Relaxed structures from a DFT study of one Sb atom on free-standing monolayer 1H-TaS2 with two S vacancies, one in each face and as close as they can be

They can include metastable forms and reference structures, such as a clean host or a free molecule. Learned potentials proposed many of the starting structures, and made any amorphous part.

A slab (S30SbTa16), relaxed in rev-vdW-DF2:
47
Lattice="13.3021 0 0 -6.6511 11.52 0 0 0 17" pbc="T T F"
S 3.25 0.025 6.56
S 6.645 0.008 6.56
S 10.045 0.022 6.555
S 1.646 2.81 6.562
S 11.655 2.809 6.556
S 4.972 2.874 6.568
S 8.318 2.878 6.578
S 0 5.765 6.586
S 3.325 5.761 6.552
S 6.647 5.777 6.567
S 9.966 5.762 6.559
S -1.663 8.639 6.591
S 1.657 8.638 6.585
S 5.041 8.689 6.559
S 8.253 8.692 6.558
Ta 1.535 0.888 8.079
Ta 4.982 0.944 8.12
Ta 8.325 0.936 8.12
Ta 11.757 0.892 8.076
Ta -0.002 3.793 8.124
Ta 6.639 3.848 8.124
Ta 10.004 3.843 8.12
Ta 3.309 3.857 8.121
Ta -1.673 6.703 8.144
Ta 1.686 6.707 8.142
Ta 4.967 6.727 8.121
Ta 8.325 6.732 8.12
Ta -3.372 9.626 8.125
Ta 0.007 9.617 8.144
Ta 3.365 9.624 8.124
Ta 6.649 9.744 8.077
S 3.247 0.005 9.67
S 6.645 0.021 9.701
S -1.627 2.822 9.674
S 1.628 2.822 9.667
S 4.964 2.87 9.679
S 8.325 2.874 9.669
S 0.001 5.751 9.691
S 3.338 5.754 9.709
S 6.648 5.786 9.68
S 9.955 5.755 9.701
S -1.676 8.647 9.686
S 1.671 8.644 9.691
S 5.023 8.702 9.667
S 8.269 8.705 9.669
S 3.395 11.518 9.672
Sb 13.272 0.026 10.448

A slab (S30SbTa16), relaxed in rev-vdW-DF2:
47
Lattice="13.3021 0 0 -6.6511 11.52 0 0 0 17" pbc="T T F"
S -1.639 2.873 6.919
S 1.643 2.857 6.947
S 4.998 2.888 6.861
S 8.293 2.892 6.856
S -0.007 5.725 6.901
S 6.649 5.747 6.862
S -3.325 5.764 6.915
S 3.31 5.769 6.913
S -1.706 8.665 6.906
S 1.689 8.663 6.901
S 4.998 8.669 6.947
S -0.003 11.518 6.915
S 3.343 11.503 6.92
S -5.002 8.675 6.956
S -3.362 11.514 6.955
Ta 6.644 3.844 8.445
Ta 5.003 1.025 8.467
Ta 8.306 1.03 8.456
Ta -0.001 3.847 8.505
Ta 3.394 3.826 8.466
Ta 9.912 3.812 8.456
Ta -1.642 6.739 8.456
Ta 1.629 6.74 8.455
Ta 5.034 6.668 8.466
Ta 8.264 6.675 8.467
Ta -3.326 9.6 8.521
Ta -0.007 9.573 8.456
Ta 3.318 9.596 8.505
Ta 11.344 1.13 8.584
Ta 1.969 1.141 8.66
Ta 6.646 9.244 8.661
S 6.658 -0.001 9.993
S 8.276 2.902 10.047
S -3.321 5.754 9.993
S -0.006 5.769 10.04
S 3.309 5.769 9.997
S -1.657 8.637 10.047
S 1.652 8.641 10.041
Sb 13.298 0.003 10.077
S 5.025 2.904 10.053
S -1.707 2.984 10.106
S 1.705 3.014 10.138
S 6.648 5.716 10.053
S -4.909 8.537 10.144
S 4.894 8.536 10.138
S -3.197 11.503 10.144
S 3.213 11.506 10.107

A slab (S30SbTa16), relaxed in rev-vdW-DF2:
47
Lattice="13.3021 0 0 -6.6511 11.52 0 0 0 17" pbc="T T F"
Sb 13.299 0 6.927
S 5.025 2.905 6.948
S -1.706 2.982 6.897
S 1.706 3.015 6.863
S 6.649 5.716 6.947
S -4.909 8.536 6.855
S 4.892 8.534 6.862
S -3.196 11.504 6.855
S 3.214 11.506 6.896
S 6.658 0 7.009
S 8.276 2.902 6.956
S -3.321 5.754 7.009
S -0.006 5.769 6.96
S 3.308 5.77 7.003
S -1.658 8.636 6.954
S 1.651 8.641 6.96
Ta 1.97 1.143 8.339
Ta 6.645 9.24 8.339
Ta 11.345 1.129 8.421
Ta 5.001 1.027 8.534
Ta 8.307 1.029 8.546
Ta 0.001 3.848 8.497
Ta 3.396 3.828 8.535
Ta 9.914 3.812 8.546
Ta -1.642 6.739 8.545
Ta 1.628 6.74 8.546
Ta 5.033 6.665 8.534
Ta 8.263 6.675 8.534
Ta -3.327 9.601 8.48
Ta -0.007 9.572 8.545
Ta 3.318 9.595 8.496
Ta 6.643 3.846 8.556
S -5.002 8.674 10.045
S -3.362 11.515 10.045
S -1.638 2.873 10.083
S 1.644 2.858 10.054
S 4.998 2.889 10.14
S 8.292 2.893 10.145
S -0.006 5.726 10.101
S 6.649 5.748 10.14
S -3.325 5.765 10.086
S 3.308 5.77 10.089
S -1.707 8.666 10.095
S 1.688 8.663 10.101
S 4.997 8.666 10.053
S -0.004 11.518 10.085
S 3.343 11.5 10.082
